Relaxed structures: I4/mcm Mo2B(211) on Pmmn Ag3Sn(100)

3 cells of Mo2B(211) on 3 of Ag3Sn(100), with [11-3] along [01-1]; the film is strained by −1.7% and −4.6% in the plane and +2.4% along its normal. The learned potential PET-MAD placed the film on the substrate, for up to three pairs of terminations. DFT then relaxed up to 6 Å on each side of the interface, with the rest of the substrate held and the rest of the film rigid, and the same atoms of each slab alone.

The interface (45 Ag, 36 B, 72 Mo and 15 Sn atoms), relaxed in r2SCAN+rVV10:
168
Lattice="5.1652 6.0215 0 -10.3303 6.0215 0 0 0 38.4" pbc="T T F"
Sn -9.432 6.025 7.24
Sn -4.267 6.025 7.24
Sn 0.898 6.025 7.24
Ag -1.718 1.488 7.496
Ag -4.262 3.01 7.482
Ag 0.903 3.01 7.482
Ag -6.883 4.535 7.497
Ag -1.718 4.535 7.497
Ag 3.447 4.535 7.497
Ag -6.883 7.51 7.496
Ag -1.718 7.51 7.496
Ag -4.262 9.031 7.482
Ag -3.458 4.561 9.837
Ag 1.707 4.561 9.837
Ag -6.019 6.023 9.845
Ag -0.854 6.023 9.845
Ag 4.311 6.023 9.845
Ag -8.62 7.484 9.837
Ag -3.455 7.484 9.837
Ag 1.71 7.484 9.837
Ag -3.458 10.582 9.837
Sn -0.892 3.013 9.857
Sn -6.057 9.035 9.857
Sn -0.892 9.035 9.857
Ag -1.74 1.506 12.246
Ag -4.271 3.011 12.246
Ag 0.894 3.011 12.246
Ag -6.905 4.516 12.246
Ag -1.74 4.516 12.246
Ag 3.425 4.516 12.246
Sn -9.462 6.022 12.246
Sn -4.296 6.021 12.246
Sn 0.869 6.021 12.246
Ag -6.905 7.527 12.246
Ag -1.74 7.528 12.246
Ag -4.271 9.032 12.246
Sn -0.855 3.107 14.608
Ag 1.812 4.472 14.647
Ag -5.998 6.011 14.644
Ag -8.634 7.544 14.631
Ag -3.401 7.477 14.616
Ag 1.727 7.512 14.587
Sn -5.959 9.012 14.609
Sn -0.915 9.061 14.593
Ag -0.837 6.024 14.666
Ag 4.245 6.016 14.676
Ag -3.4 10.674 14.684
Ag -3.388 4.536 14.8
Ag -7.011 7.401 16.941
Ag -1.725 7.524 16.942
Ag -1.827 1.894 16.966
Ag -4.451 2.833 16.951
Ag 0.884 3.079 17.04
Ag -4.007 9.158 16.955
Ag -6.715 4.546 17.062
Sn 1.296 5.974 17.061
Sn -9.739 6.215 17.122
Ag -6.64 10.142 17.129
Ag -1.581 4.704 17.242
Sn -4.29 6.142 17.178
B -0.565 6.898 19.024
B 1.172 2.883 19.241
Mo -3.537 4.066 19.209
B -7.446 4.884 19.188
Mo 3.355 6.051 19.18
Mo -5.302 8.07 19.191
Mo 0.416 4.927 19.508
Mo -8.178 6.921 19.543
Mo -1.248 8.949 19.494
Mo -4.504 10.676 19.497
Mo -1.058 2.687 19.58
Mo -2.74 6.686 19.557
Mo 1.362 7.625 19.821
Mo -5.512 5.613 19.914
Mo -7.24 9.6 19.955
B -0.057 0.707 20.34
B -3.489 8.73 20.313
B -1.774 4.728 20.365
B 4.235 5.301 21.137
B -4.37 7.317 21.133
B -2.669 3.293 21.152
Mo -7.583 4.543 21.428
Mo -0.671 6.57 21.393
Mo 1.013 2.536 21.466
Mo -5.021 3.301 21.718
Mo 1.875 5.307 21.723
Mo -6.74 7.312 21.745
Mo -1.675 1.34 21.819
Mo -3.394 5.363 21.837
Mo -5.108 9.37 21.833
Mo -0.8 4.123 22.295
Mo -9.405 6.111 22.285
Mo -2.508 8.114 22.275
B 1.208 7.368 22.438
B -5.688 5.352 22.456
B -7.409 9.37 22.466
B -6.559 3.859 23.401
B 0.328 5.872 23.388
B -8.283 7.87 23.419
Mo -2.845 3.094 23.601
Mo 4.042 5.102 23.611
Mo -4.57 7.11 23.601
Mo -0.27 1.843 24.061
Mo 1.358 3.914 24.072
Mo -7.251 5.916 24.07
Mo -1.985 5.864 24.064
Mo -0.36 7.928 24.059
Mo -3.71 9.87 24.054
Mo -4.695 4.669 24.508
Mo 2.192 6.676 24.508
Mo -6.417 8.683 24.508
B -0.964 3.885 24.739
B -9.572 5.892 24.739
B -2.685 7.899 24.739
B -1.865 2.425 25.643
B -3.587 6.439 25.643
B -5.309 10.453 25.643
Mo 0.144 5.656 25.874
Mo -8.465 7.663 25.874
Mo -1.578 9.67 25.874
Mo 2.719 4.386 26.291
Mo -2.562 4.468 26.321
Mo -5.89 6.393 26.291
Mo 4.324 6.475 26.321
Mo 0.997 8.4 26.291
Mo -4.284 8.482 26.321
Mo 0.036 3.201 26.745
Mo -8.573 5.208 26.745
Mo -1.686 7.215 26.745
B -4.869 4.425 26.974
B 2.018 6.432 26.974
B -6.591 8.439 26.974
B 1.129 4.967 27.893
B -7.479 6.974 27.893
B -0.593 8.981 27.893
Mo -2.048 2.191 28.079
Mo -3.769 6.206 28.079
Mo -5.491 10.22 28.079
Mo 0.558 0.934 28.51
Mo -1.164 4.948 28.51
Mo -2.886 8.962 28.51
Mo 2.204 3.013 28.623
Mo -6.405 5.02 28.623
Mo 0.482 7.027 28.623
Mo -3.848 3.744 28.942
Mo 3.038 5.751 28.942
Mo -5.57 7.758 28.942
B -0.164 2.987 29.191
B -1.886 7.002 29.191
B -3.608 11.016 29.191
B -1.066 1.599 30.056
B -2.788 5.613 30.056
B -4.51 9.628 30.056
Mo 0.961 4.715 30.371
Mo -7.647 6.722 30.371
Mo -0.76 8.729 30.371
Mo -1.794 3.646 30.751
Mo -4.972 5.396 30.823
Mo 1.915 7.403 30.823
Mo -3.515 7.661 30.751
Mo -6.694 9.41 30.823
Mo -5.237 11.675 30.751
Mo 0.738 2.259 31.101
Mo -0.984 6.273 31.101
Mo -2.706 10.287 31.101
B -4.02 3.402 31.247
B 2.867 5.409 31.247
B -5.742 7.416 31.247

The strained slab of I4/mcm Mo2B(211) alone (36 B and 72 Mo atoms), relaxed in r2SCAN+rVV10:
108
Lattice="5.1652 6.0215 0 -10.3303 6.0215 0 0 0 25.6" pbc="T T F"
B 1.23 2.923 6.684
B -7.378 4.93 6.684
B -0.492 6.937 6.684
Mo -3.515 4.024 6.848
Mo 3.372 6.032 6.848
Mo -5.236 8.039 6.848
Mo 0.471 4.942 7.126
Mo -8.138 6.949 7.126
Mo -1.251 8.956 7.126
Mo -0.998 2.64 7.203
Mo -2.72 6.654 7.203
Mo -4.442 10.669 7.203
Mo -5.469 5.572 7.557
Mo 1.418 7.579 7.557
Mo -7.191 9.587 7.557
B 0.002 0.68 7.913
B -1.719 4.694 7.913
B -3.441 8.709 7.913
B -2.616 3.293 8.756
B 4.271 5.301 8.756
B -4.338 7.308 8.756
Mo 1.045 2.534 9.011
Mo -7.564 4.541 9.011
Mo -0.677 6.548 9.011
Mo -4.998 3.279 9.324
Mo 1.889 5.286 9.324
Mo -6.72 7.293 9.324
Mo -1.63 1.325 9.451
Mo -3.351 5.34 9.451
Mo -5.073 9.354 9.451
Mo -0.765 4.095 9.887
Mo -9.373 6.103 9.887
Mo -2.486 8.11 9.887
B -5.653 5.341 10.068
B 1.234 7.348 10.068
B -7.375 9.355 10.068
B -6.535 3.849 10.995
B 0.352 5.857 10.995
B -8.257 7.864 10.995
Mo -2.812 3.076 11.216
Mo 4.075 5.084 11.216
Mo -4.534 7.091 11.216
Mo -0.23 1.829 11.671
Mo 1.391 3.905 11.67
Mo -1.952 5.843 11.671
Mo -7.217 5.912 11.67
Mo -0.33 7.919 11.67
Mo -3.673 9.858 11.671
Mo -4.664 4.652 12.118
Mo 2.223 6.659 12.118
Mo -6.386 8.667 12.118
B -0.933 3.869 12.349
B -9.541 5.876 12.349
B -2.654 7.883 12.349
B -1.835 2.408 13.253
B -3.556 6.422 13.253
B -5.278 10.437 13.253
Mo 0.174 5.639 13.483
Mo -8.434 7.646 13.483
Mo -1.547 9.654 13.483
Mo 2.75 4.369 13.901
Mo -2.532 4.452 13.931
Mo -5.859 6.377 13.901
Mo 4.355 6.459 13.931
Mo 1.028 8.384 13.901
Mo -4.253 8.466 13.931
Mo 0.067 3.184 14.355
Mo -8.542 5.192 14.355
Mo -1.655 7.199 14.355
B -4.838 4.408 14.584
B 2.049 6.415 14.584
B -6.56 8.422 14.584
B 1.16 4.95 15.503
B -7.449 6.957 15.503
B -0.562 8.965 15.503
Mo -2.017 2.175 15.689
Mo -3.739 6.189 15.689
Mo -5.46 10.204 15.689
Mo 0.589 0.917 16.12
Mo -1.133 4.931 16.12
Mo -2.855 8.946 16.12
Mo 2.235 2.996 16.233
Mo -6.374 5.003 16.233
Mo 0.513 7.01 16.233
Mo -3.818 3.728 16.552
Mo 3.069 5.735 16.552
Mo -5.539 7.742 16.552
B -0.134 2.971 16.801
B -1.855 6.985 16.801
B -3.577 10.999 16.801
B -1.036 1.583 17.666
B -2.757 5.597 17.666
B -4.479 9.611 17.666
Mo 0.992 4.698 17.981
Mo -7.617 6.705 17.981
Mo -0.73 8.712 17.981
Mo -1.763 3.63 18.361
Mo -4.941 5.379 18.433
Mo 1.946 7.386 18.433
Mo -3.485 7.644 18.361
Mo -6.663 9.393 18.433
Mo -5.206 11.659 18.361
Mo 0.768 2.242 18.711
Mo -0.953 6.257 18.711
Mo -2.675 10.271 18.711
B -3.989 3.385 18.857
B 2.898 5.392 18.857
B -5.711 7.399 18.857
